Relaxed point defects in Ca2CuSi3Al2 (P3m1)

Each is one defect in a periodic cell, named by the atoms that it adds and removes. Nearby atoms may have rearranged, and its site needn't be the most stable one. Unless it was free, the lattice is the bulk crystal's, which may come from another functional.

One Ca vacancy (Al14Ca13Cu7Si21), relaxed in PBEsol:
55
Lattice="-2.0392 -10.5962 0 10.1962 3.5321 0 -4.0785 -7.0641 11.2291" pbc="T T T"
Si -0.004 -9.412 0.003
Si 2.033 -5.886 -0.001
Si 6.128 -5.887 0.005
Cu 0.004 -4.7 0.036
Cu 4.067 -4.711 0.036
Si 8.152 -2.361 0.004
Cu 2.046 -1.186 0.025
Si 6.117 1.178 0.003
Ca -2.038 -10.588 2.039
Ca -0.014 -7.077 2.035
Ca 4.103 -7.074 2.031
Ca 2.036 -3.524 2.017
Ca 6.132 -3.541 2.038
Ca 4.073 0.012 2.032
Ca 8.143 -0.003 2.031
Si -0.005 -11.771 3.93
Si -2.04 -8.249 3.944
Si 2.035 -8.238 3.906
Si 6.128 -8.244 3.933
Si 0.002 -4.706 3.9
Si 4.081 -4.716 3.901
Si 6.112 -1.18 3.917
Al -2.036 -12.958 4.731
Al 0.006 -9.417 4.731
Al 4.076 -9.414 4.695
Al -2.034 -5.886 4.698
Al 2.038 -5.885 4.693
Al 6.112 -5.89 4.731
Al 4.072 -2.364 4.697
Al -0.008 -11.768 6.548
Al 2.003 -8.253 6.523
Al 6.126 -8.239 6.549
Al 0.005 -4.67 6.519
Al 4.108 -4.733 6.521
Al 6.115 -1.178 6.517
Al -2.041 -8.25 6.553
Si -2.038 -12.915 7.349
Si 4.062 -9.416 7.286
Si -2.03 -5.872 7.288
Si 2.038 -5.884 7.279
Si 4.082 -2.37 7.288
Si -0.031 -9.437 7.351
Si 6.146 -5.907 7.35
Ca -4.082 -14.106 9.187
Ca -0.005 -14.116 9.188
Ca 2.021 -10.612 9.186
Ca -0.008 -7.071 9.186
Ca 4.088 -7.067 9.186
Ca 6.137 -3.539 9.183
Cu -2.037 -15.301 11.219
Cu 4.078 -11.774 11.216
Si -4.075 -9.413 11.215
Si 0.001 -9.425 11.219
Cu 2.034 -8.242 11.217
Cu 4.081 -4.715 11.213

One Cu vacancy (Al14Ca14Cu6Si21), relaxed in PBEsol:
55
Lattice="-2.0392 -10.5962 0 10.1962 3.5321 0 -4.0785 -7.0641 11.2291" pbc="T T T"
Cu 2.261 -8.129 0.025
Si 1.989 -5.856 0.015
Si 6.088 -5.82 0.011
Cu -0.032 -4.67 0.008
Cu 4.033 -4.709 0.011
Si 8.156 -4.703 0.008
Si 4.133 -2.378 0.024
Si -0.062 -2.339 0.023
Si 8.14 -2.347 0.016
Cu 2.043 -1.409 0.038
Cu 6.132 -1.195 0.012
Si 6.167 1.133 0.023
Cu 8.133 2.418 0.015
Ca -2.056 -10.599 2.038
Ca 0.012 -7.043 2.035
Ca 4.158 -0.033 2.04
Ca 4.089 -7.053 2.071
Ca 2.027 -3.557 2.078
Ca 6.117 -3.521 2.084
Ca 8.156 0.013 2.064
Si 0.015 -11.76 3.882
Si 2.042 -8.257 3.893
Si -2.019 -8.236 3.928
Si 6.128 -8.232 3.922
Si -0.007 -4.718 3.94
Si 4.086 -4.709 3.926
Si 6.146 -1.183 3.975
Al -2.023 -12.946 4.686
Al 0.011 -9.421 4.706
Al 4.091 -9.412 4.71
Al -2.022 -5.898 4.747
Al 2.045 -5.897 4.692
Al 6.132 -5.879 4.705
Al 4.083 -2.351 4.704
Al 0.01 -11.769 6.505
Al -2.026 -8.239 6.534
Al 2.046 -8.249 6.509
Al 6.13 -8.23 6.515
Al 0.003 -4.715 6.535
Al 4.084 -4.712 6.516
Al 6.139 -1.181 6.573
Si -2.027 -12.949 7.277
Si 0.009 -9.421 7.296
Si 4.093 -9.406 7.305
Si 2.046 -5.895 7.284
Si 6.126 -5.877 7.297
Si 4.08 -2.358 7.301
Si -2.018 -5.899 7.388
Ca -4.058 -14.102 9.207
Ca -0.004 -14.124 9.175
Ca -2.046 -10.607 9.176
Ca 2.045 -10.589 9.165
Ca 0.072 -7.095 9.223
Ca 4.08 -7.042 9.186
Ca 6.102 -3.545 9.215

One Al vacancy (Al13Ca14Cu7Si21), relaxed in PBEsol:
55
Lattice="-2.0392 -10.5962 0 10.1962 3.5321 0 -4.0785 -7.0641 11.2291" pbc="T T T"
Si -0.004 -9.418 0.04
Cu 2.036 -8.245 0.009
Si 2.038 -5.892 0.019
Si 6.118 -5.885 0.022
Cu 4.079 -4.715 0.015
Cu 8.154 -4.713 0.037
Si 4.079 -2.36 0.035
Si 8.153 -2.367 0.046
Cu 6.114 -1.183 0.027
Si 6.116 1.178 0.038
Ca -2.039 -10.604 2.019
Ca 0.002 -7.057 2.033
Ca 4.076 -7.065 2.014
Ca 2.04 -3.541 1.998
Ca 6.121 -3.538 2.04
Ca 4.075 -0.004 2.027
Ca 8.166 0.012 2.008
Si 0 -11.813 3.906
Si 2.023 -8.234 3.908
Si 0.013 -4.698 3.928
Si 6.129 -1.157 3.906
Si -2.078 -8.272 4.023
Si 6.104 -8.163 3.961
Si 4.144 -4.755 3.961
Al -2.06 -12.939 4.718
Al 0.015 -9.458 4.671
Al 4.063 -9.407 4.703
Al -2.038 -5.868 4.675
Al 2.048 -5.892 4.71
Al 4.096 -2.36 4.694
Al 6.132 -5.876 5.023
Al -0.021 -11.787 6.484
Al 6.084 -8.283 6.488
Si -1.99 -8.23 6.49
Al 2.021 -8.242 6.482
Al 0.013 -4.708 6.5
Al 4.029 -4.684 6.483
Al 6.139 -1.194 6.48
Si -2.066 -12.932 7.313
Si -0.056 -9.404 7.258
Si 4.053 -9.424 7.305
Si -2.027 -5.963 7.261
Si 2.056 -5.905 7.308
Si 4.097 -2.348 7.295
Ca -4.092 -14.152 9.23
Ca 0.004 -14.129 9.222
Ca -2.009 -10.606 9.232
Ca 2.017 -10.593 9.231
Ca 0.016 -7.064 9.247
Ca 6.124 -3.493 9.232
Ca 4.023 -7.107 9.261
Si -4.081 -9.421 11.138
Cu -4.081 -11.78 11.206
Cu -2.04 -8.245 11.208
Cu 4.08 -4.709 11.21

One Si vacancy (Al14Ca14Cu7Si20), relaxed in PBEsol:
55
Lattice="-2.0392 -10.5962 0 10.1962 3.5321 0 -4.0785 -7.0641 11.2291" pbc="T T T"
Si -0.002 -9.416 0.02
Cu 2.04 -8.24 0.02
Si 2.038 -5.892 0.032
Si 6.12 -5.893 0.026
Cu -0.004 -4.711 0.016
Cu 8.161 -4.714 0.019
Si -0.004 -2.353 0.026
Si 8.162 -2.357 0.033
Si 6.121 1.181 0.027
Cu 8.157 2.353 0.001
Ca -2.044 -10.601 2.02
Ca 0.002 -7.061 2.027
Ca 4.08 -7.057 2.022
Ca 2.047 -3.529 2.009
Ca 6.111 -3.538 2.006
Ca 4.084 -0.01 2.005
Ca 8.155 0 2.033
Si 0 -11.728 3.936
Si -1.999 -8.263 3.938
Si 2 -8.273 3.936
Si 6.094 -8.238 3.912
Si 0.019 -4.69 3.907
Si 4.077 -4.707 3.928
Si 6.123 -1.205 3.904
Al -2.056 -12.934 4.692
Al 4.073 -9.447 4.69
Al -2.013 -5.879 4.688
Al 2.035 -5.892 4.696
Al 6.12 -5.89 4.7
Al 4.078 -2.351 4.708
Al -0.001 -9.418 4.892
Al -0.007 -11.779 6.464
Al -2.045 -8.23 6.462
Al 2.055 -8.247 6.46
Al 6.085 -8.233 6.493
Al 0.026 -4.686 6.49
Al 4.077 -4.707 6.504
Al 6.124 -1.215 6.49
Si -2.049 -12.905 7.291
Si 4.047 -9.457 7.29
Si -1.993 -5.898 7.289
Si 2.027 -5.916 7.293
Si 6.145 -5.885 7.296
Si 4.06 -2.33 7.302
Ca -4.077 -14.129 9.217
Ca -0.008 -14.128 9.214
Ca 4.08 -7.074 9.216
Ca 0.003 -7.005 9.25
Ca 6.125 -3.528 9.211
Ca -2.094 -10.623 9.253
Ca 2.089 -10.628 9.254
Si -0.001 -9.419 11.14
Cu 0 -11.777 11.205
Cu -2.04 -8.241 11.21
Cu 2.042 -8.242 11.208
